Relaxed point defects in InS (Pnnm)

Each is one defect in a periodic cell, named by the atoms that it adds and removes. Nearby atoms may have rearranged, and its site needn't be the most stable one. Unless it was free, the lattice is the bulk crystal's, which may come from another functional.

Ni in place of one In atom (In23NiS24, atomic moments summing to 2.3 μB), relaxed in r2SCAN:
48
Lattice="9.4137 0 3.9638 4.7069 10.6574 0 0 0 11.8914" pbc="T T T"
S 2.005 1.699 1.827
In 2.94 4.042 1.945
In 6.495 6.602 1.98
S 7.283 8.989 1.979
In 0.563 1.267 3.929
S 4.43 3.603 3.945
In 5.333 1.252 3.974
Ni 10.109 1.587 3.976
S 9.208 3.628 3.953
S 4.943 6.994 3.966
S 9.679 7.007 3.974
In 8.846 9.382 3.96
In 2.899 4.037 5.945
In 7.68 4.064 5.932
In 6.489 6.59 5.947
In 11.26 6.616 5.939
S 7.28 8.971 5.937
S 12.024 9.012 5.909
S 2.108 1.663 5.958
S 6.872 1.68 5.965
In 5.311 1.265 7.939
S 4.434 3.624 7.94
S 9.21 3.663 7.92
S 4.944 6.999 7.934
S 9.684 7.012 7.918
In 8.846 9.383 7.918
In 13.552 9.382 7.914
S 6.877 1.682 9.925
In 2.915 4.041 9.932
In 7.651 4.069 9.9
In 6.482 6.598 9.924
In 11.206 6.6 9.92
S 7.283 8.979 9.889
S 11.998 8.985 9.896
S 2.011 1.688 10.087
In 5.313 1.279 11.907
In 9.972 1.272 11.946
S 4.522 3.671 11.876
S 9.198 3.664 11.884
S 9.673 7.031 11.916
S 4.963 7.059 11.901
In 8.825 9.411 11.88
In 13.548 9.387 11.883
In 4.236 9.526 11.876
S 6.882 1.685 13.882
In 7.664 4.073 13.874
In 11.241 6.619 13.888
S 12.02 9.01 13.879

Ni in place of one In atom (In23NiS24, charge +2, atomic moments summing to 0.9 μB), loosely relaxed in r2SCAN:
48
Lattice="9.4137 0 3.9638 4.7069 10.6574 0 0 0 11.8914" pbc="T T T"
Ni 0.886 1.977 0.011
S 1.951 1.781 1.858
In 3.029 4.083 1.995
S 7.218 9.063 1.969
In 6.624 6.633 2.075
In 5.369 1.278 3.983
S 4.504 3.632 3.977
S 9.303 3.865 3.969
S 4.962 6.966 3.962
S 9.654 7.094 3.964
In 13.192 8.756 3.957
In 4.214 9.349 4.002
In 8.778 9.469 3.956
S 6.97 1.655 5.94
In 6.507 6.602 5.944
S 7.233 9.004 5.923
S 2.104 1.679 5.959
In 2.918 4.047 5.951
In 7.657 4.061 5.976
In 11.086 6.535 6.011
S 11.953 8.984 6.007
In 5.396 1.264 7.924
S 4.52 3.622 7.907
S 9.238 3.706 7.912
S 4.965 6.977 7.934
In 4.219 9.352 7.855
In 8.794 9.457 7.905
In 9.887 1.298 7.96
S 9.594 7.053 7.972
In 6.641 6.644 9.813
S 6.966 1.676 9.924
In 3.045 4.085 9.889
In 7.68 4.084 9.899
In 11.192 6.598 9.923
S 12 8.971 9.89
S 7.221 9.081 9.893
S 1.936 1.789 10.051
In 5.415 1.256 11.916
In 9.867 1.305 11.858
S 4.537 3.615 11.893
S 9.228 3.718 11.891
S 5.12 6.813 11.889
S 9.591 7.072 11.874
In 8.781 9.473 11.877
In 11.099 6.538 13.82
S 11.978 8.974 13.78
S 6.968 1.661 13.917
In 7.672 4.05 13.851
